Relaxed structures: amorphous Ti38La35Hf27 oxide

A learned potential made each cell by melting and quenching, and DFT then relaxed it at 0 K.

A cell of the glass, with its volume free (Hf9La12O64Ti14), relaxed in r2SCAN+rVV10:
99
Lattice="11.022 0 0 0 11.022 0 0 0 11.022" pbc="T T T"
O 7.873 2.26 0.001
O 0.145 6.404 0.028
O 8.487 5.435 0.068
Hf 1.653 7.943 0.27
La 3.811 4.348 0.435
O 8.78 10.921 0.56
O 10.142 3.035 0.74
Ti 7.353 9.567 0.757
Ti 6.227 2.35 0.895
O 0.122 0.739 1.036
O 2.285 2.499 0.967
Hf 6.764 6.155 0.976
O 9.002 8.429 1.145
O 2.746 6.448 1.204
Hf 10.472 9.79 1.393
O 6.134 4.094 1.491
Hf 9.263 1.547 1.763
O 4.827 1.369 1.907
O 0.694 8.402 2.066
O 5.198 6.986 2.176
La 10.077 6.267 2.253
O 6.668 9.751 2.417
O 7.371 1.745 2.591
O 7.782 6.064 2.627
O 0.251 4.368 2.83
O 3.784 4.558 2.935
Ti 3.326 6.285 2.922
O 9.687 10.717 3.07
Ti 5.471 8.448 3.351
Hf 5.926 0.529 3.521
La 2.883 2.347 3.577
O 4.461 10.066 3.58
O 10.035 2.098 3.684
O 1.735 6.315 3.807
La 6.769 4.102 3.887
O 1.48 0.51 4.024
Ti 10.58 3.751 4.28
O 9.024 4.631 4.344
O 3.965 7.565 4.309
O 5.11 2.233 4.383
Hf 10.641 0.33 4.684
O 6.434 8.034 4.748
La 2.65 9.639 5.133
O 1.303 3.456 5.172
O 6.547 0.087 5.328
O 0.171 9.538 5.383
Ti 1.708 5.977 5.615
O 10.841 6.107 5.647
O 6.418 5.471 5.734
O 3.519 5.314 5.882
O 8.942 7.896 5.938
O 3.444 0.637 6.032
O 7.554 2.822 6.042
Hf 5.032 6.845 5.967
Ti 10.715 7.962 6.232
O 9.321 0.44 6.347
O 1.868 7.603 6.291
La 8.684 5.421 6.621
La 7.354 9.473 6.643
O 10.107 3.269 6.709
La 5.412 1.837 6.771
O 5.025 8.714 6.813
O 0.811 1.22 6.928
Ti 0.965 3.049 6.927
Ti 8.687 1.973 7.129
O 1.432 4.961 7.368
O 2.821 2.775 7.492
Ti 2.683 0.718 7.687
Ti 3.48 4.623 7.748
O 2.086 9.993 7.682
O 5.143 3.888 7.921
O 7.176 0.959 8.046
O 4.571 6.311 7.952
O 10.587 8.256 7.989
O 7.286 6.76 8.206
O 7.705 4.051 8.62
La 10.9 10.577 8.571
O 4.183 0.341 8.659
Ti 6.232 5.309 8.681
La 3.763 8.575 8.731
O 9.942 5.478 8.776
O 9.393 1.701 9.045
O 8.481 9.953 9.134
Hf 0.891 5.543 9.315
O 1.985 7.267 9.39
O 2.804 4.733 9.476
Ti 7.855 0.575 9.715
O 1.587 1.05 9.699
O 0.342 3.56 9.699
La 9.117 7.54 9.788
Hf 9.227 3.823 9.993
O 5.628 5.528 10.348
O 5.047 2.49 10.596
O 0.166 9.271 10.574
O 6.386 10.926 10.803
La 3.726 0.491 10.976
Ti 0.804 2.155 11.005
O 6.822 7.996 11.007
O 3.173 9.232 10.967

A cell of the glass, with its volume free (Hf9La12O62Ti13), relaxed in r2SCAN+rVV10:
96
Lattice="10.7687 0 0 0 10.7687 0 0 0 10.7687" pbc="T T T"
O 8.654 10.456 0.043
O 3.676 7.549 0.051
Hf 2.767 9.624 0.223
O 4.656 2.189 0.415
Ti 1.083 4.759 0.735
Ti 7.08 4.938 0.72
O 1.64 0.381 0.791
O 1.046 8.579 0.806
La 7.094 1.396 0.924
Ti 4.161 5.934 0.971
O 10.253 1.766 1.366
Ti 1.253 2.03 1.463
O 5.817 6.531 1.474
O 6.214 9.991 1.528
O 3.412 4.219 1.64
O 8.504 5.489 1.623
O 8.342 8.249 1.647
O 0.697 6.286 1.656
La 10.229 10.142 1.743
Ti 4.345 2.652 2.146
O 6.29 3.781 2.146
O 3.317 9.231 2.096
O 0.965 3.811 2.419
Hf 1.925 7.784 2.687
O 2.801 1.849 2.754
O 3.485 6.368 2.798
Ti 7.234 9.127 2.778
O 5.595 1.551 3.072
O 8.316 10.56 3.167
O 0.072 8.401 3.405
La 9.771 5.943 3.472
Hf 2.473 4.573 3.602
O 5.748 8.562 3.792
La 5.865 6.282 3.874
Ti 6.485 3.067 3.96
O 4.503 3.845 4.031
O 8.093 2.198 4.126
La 4.218 10.441 4.057
O 1.399 6.147 4.235
O 7.486 4.677 4.421
O 8.236 7.617 4.406
O 2.343 8.905 4.403
O 10.497 0.046 4.674
Ti 8.448 0.459 5.005
O 10.195 4.251 4.992
Ti 0.656 9.226 5.031
O 6.639 0.035 5.224
O 2.033 3.725 5.373
Hf 8.585 3.65 5.882
O 3.281 1.04 5.965
O 6.398 2.889 5.973
O 4.896 5.859 6.012
Ti 8.481 7.715 6.156
O 10.557 8.02 6.23
La 0.799 1.614 6.274
O 9.002 1.645 6.348
La 4.017 3.241 6.404
O 4.512 9.372 6.492
La 0.794 5.441 6.639
O 6.628 7.824 6.568
O 8.423 9.767 6.557
O 1.492 10.049 6.615
O 8.692 5.958 6.662
Ti 4.37 7.469 6.688
Ti 6.409 9.776 6.801
O 2.617 7.22 6.946
O 5.543 0.688 7.543
O 0.04 3.417 7.556
Ti 6.655 2.216 7.842
Hf 3.575 0.024 7.889
O 7.987 3.658 7.861
Hf 0.548 8.908 8.03
La 6.563 5.53 8.141
O 3.05 4.785 8.208
O 10.586 0.139 8.45
O 4.767 7.237 8.446
O 3.051 1.87 8.515
O 5.371 3.263 8.514
O 6.838 9.488 8.603
O 0.801 6.933 8.793
O 9.473 8.46 8.835
Hf 8.694 10.322 8.844
O 2.331 9.124 8.95
Hf 2.792 6.747 9.031
O 7.726 1.362 9.071
La 9.799 2.784 9.465
Hf 3.576 3.451 9.797
O 4.336 10.25 9.824
O 7.439 6.355 10.049
O 10.434 4.797 10.439
O 5.068 4.911 10.428
O 2.53 5.379 10.527
La 5.999 8.491 10.513
O 1.634 2.962 10.682
O 7.736 3.478 10.671
La 9.686 7.02 10.681

A cell of the glass, with its volume free (Hf10La12O64Ti13), relaxed in r2SCAN+rVV10:
99
Lattice="10.9628 0 0 0 10.9628 0 0 0 10.9628" pbc="T T T"
O 3.026 7.03 0.138
O 0.56 2.293 0.219
Ti 6.57 5.775 0.156
Hf 7.704 2.479 0.405
Hf 8.098 9.979 0.359
O 8.294 6.234 0.788
O 8.91 0.737 0.899
O 3.495 4.568 1.024
Ti 9.843 7.342 0.96
O 5.369 6.856 1.113
La 0.871 4.412 1.16
O 2.908 10.214 1.252
O 9.205 3.355 1.488
La 5.019 0.253 1.565
O 6.594 4.485 1.55
O 6.598 9.54 1.653
Ti 3.711 6.198 1.845
O 0.531 10.959 1.841
O 0.442 8.082 1.901
O 8.872 8.734 1.933
Hf 10.298 1.581 2.133
O 6.62 2.011 2.072
Ti 1.58 9.47 2.161
O 3.9 2.242 2.538
O 10.251 6.013 2.49
O 2.98 7.832 2.585
Hf 8.389 5.053 2.718
O 2.009 5.578 2.896
O 0.724 2.757 3.107
Hf 5.452 3.365 3.054
Ti 7.361 8.556 3.106
O 4.473 5.284 3.505
O 7.804 6.785 3.613
Hf 0.663 7.053 3.68
O 4.345 10.545 3.822
O 9.596 1.053 3.898
La 2.463 1.158 3.982
O 1.691 9.622 3.966
O 9.567 4.041 4.09
O 7.033 4.321 4.118
O 5.617 8.188 4.055
Hf 3.679 8.723 4.23
O 7.829 9.733 4.339
O 5.603 2.249 4.806
Hf 2.843 5.201 4.819
Ti 0.221 3.541 4.867
O 10.375 7.855 4.954
O 0.658 5.348 5.072
La 8.109 2.454 5.176
O 2.314 3.321 5.198
O 2.367 7.222 5.161
La 6.216 6.267 5.441
La 10.035 10.166 5.441
La 5.974 10.25 5.747
O 0.805 0.884 5.825
O 3.441 0.68 6.134
O 4.249 5.106 6.237
O 4.052 8.751 6.233
O 10.331 3.201 6.408
O 8.088 0.4 6.609
La 4.381 2.764 6.667
La 9.979 6.282 6.734
O 6.972 8.194 6.711
O 1.356 9.468 6.892
Ti 2.473 8.094 7.02
Ti 1.962 0.45 7.173
O 7.699 5.487 7.182
O 7.301 2.875 7.353
O 1.178 6.76 7.644
O 9.488 8.469 7.737
O 2.253 2.084 8.167
O 6.182 10.168 8.202
Ti 7.477 8.729 8.341
Hf 7.425 1.027 8.444
O 5.394 1.566 8.378
Ti 7.975 4.206 8.457
O 3.13 10.543 8.602
O 0.126 0.218 8.656
O 9.691 4.766 8.66
O 3.408 7.62 8.668
La 0.077 2.867 8.756
Ti 10.411 9.464 9.002
O 8.481 10.284 9.226
Ti 4.696 10.957 9.31
O 8.699 2.304 9.45
Hf 1.611 6.761 9.63
O 1.833 4.675 9.717
O 6.805 7.804 9.745
O 0.982 8.787 9.71
O 5.176 5.776 9.797
La 3.891 3.646 9.989
O 6.988 4.072 10.095
Ti 4.574 7.622 10.142
O 4.797 9.44 10.434
La 1.733 0.333 10.522
O 6.716 0.719 10.561
O 3.928 1.263 10.554
O 9.606 8.715 10.607
O 0.047 6.366 10.846

A cell of the glass, with its volume free (Hf9La12O62Ti13), relaxed in r2SCAN+rVV10:
96
Lattice="10.81 0 0 0 10.81 0 0 0 10.81" pbc="T T T"
La 8.545 1.366 0.136
O 2.857 3.06 0.209
O 0.431 1.347 0.254
O 8.44 5.923 0.296
Hf 6.727 4.598 0.524
La 3.43 5.466 0.748
Ti 2.481 8.921 0.718
O 9.644 3.421 0.952
O 5.556 6.225 1.049
O 6.857 10.78 1.086
O 6.791 2.694 1.15
Hf 0.922 3.098 1.194
O 1.071 7.602 1.234
La 4.781 1.512 1.269
O 9.246 8.579 1.314
O 4.115 9.441 1.41
O 1.573 10.03 2.053
Ti 10.739 9.036 2.246
O 6.498 8.512 2.345
O 4.624 3.877 2.447
O 1.886 4.529 2.386
O 2.697 1.855 2.459
O 7.248 4.962 2.594
O 0.027 2.324 2.816
Ti 6.987 10.374 2.892
Hf 0.995 6.271 3.01
O 3.054 7.184 3.087
O 10.189 10.566 3.086
La 8.239 7.128 3.218
Hf 4.68 8.473 3.159
O 10.027 5.453 3.343
Hf 1.195 0.797 3.442
O 7.999 1.019 3.536
O 5.262 10.569 3.494
La 8.845 3.375 3.57
Ti 5.685 4.865 3.629
O 10.725 7.96 3.695
Ti 3.168 3.179 3.805
O 5.457 6.691 4.173
O 7.973 9.379 4.22
O 1.726 2.7 4.655
O 6.509 3.679 4.715
O 4.269 1.979 4.841
O 2.387 10.557 4.811
Ti 9.091 10.778 4.766
O 3.992 4.647 4.887
O 1.539 5.9 4.862
O 4.234 8.732 5.112
O 0.098 0.673 5.221
Hf 3.313 6.758 5.229
Ti 4.301 10.729 5.415
O 8.205 6.741 5.53
O 9.648 3.768 5.885
Ti 0.918 9.747 5.939
Ti 5.11 3.281 6.101
La 10.312 6.124 6.116
O 1.84 8.147 6.107
O 9.871 9.393 6.117
O 8.53 0.877 6.261
O 5.97 10.229 6.263
La 0.869 2.485 6.736
La 6.602 7.867 6.724
O 6.037 2.007 6.936
O 6.184 4.628 7.046
O 3.737 0.206 7.102
O 4.156 6.781 7.074
O 1.136 4.73 7.312
La 8.071 3.054 7.41
O 3.892 3.505 7.552
O 1.032 10.369 7.605
Hf 9.152 10.5 7.844
Hf 5.625 0.329 8.086
La 2.938 8.717 8.25
O 8.283 8.704 8.28
O 10.127 1.556 8.444
Hf 4.9 5.357 8.374
O 9.845 5.514 8.705
O 7.544 0.617 8.811
O 1.964 1.902 8.807
O 0.971 7.299 8.775
O 5.217 9.318 8.778
Ti 1.158 5.5 8.901
O 6.215 6.669 9.015
O 2.959 5.201 9.244
Ti 3.479 2.799 9.306
Ti 0.767 0.555 9.506
O 4.652 1.421 9.627
O 10.058 10.166 9.697
O 8.014 3.627 9.767
La 9.727 7.831 9.912
O 5.143 4.169 10.093
O 2.034 10.012 10.126
Ti 9.455 4.651 10.324
O 3.451 7.707 10.464
O 0.636 4.718 10.599
La 5.931 8.297 10.724
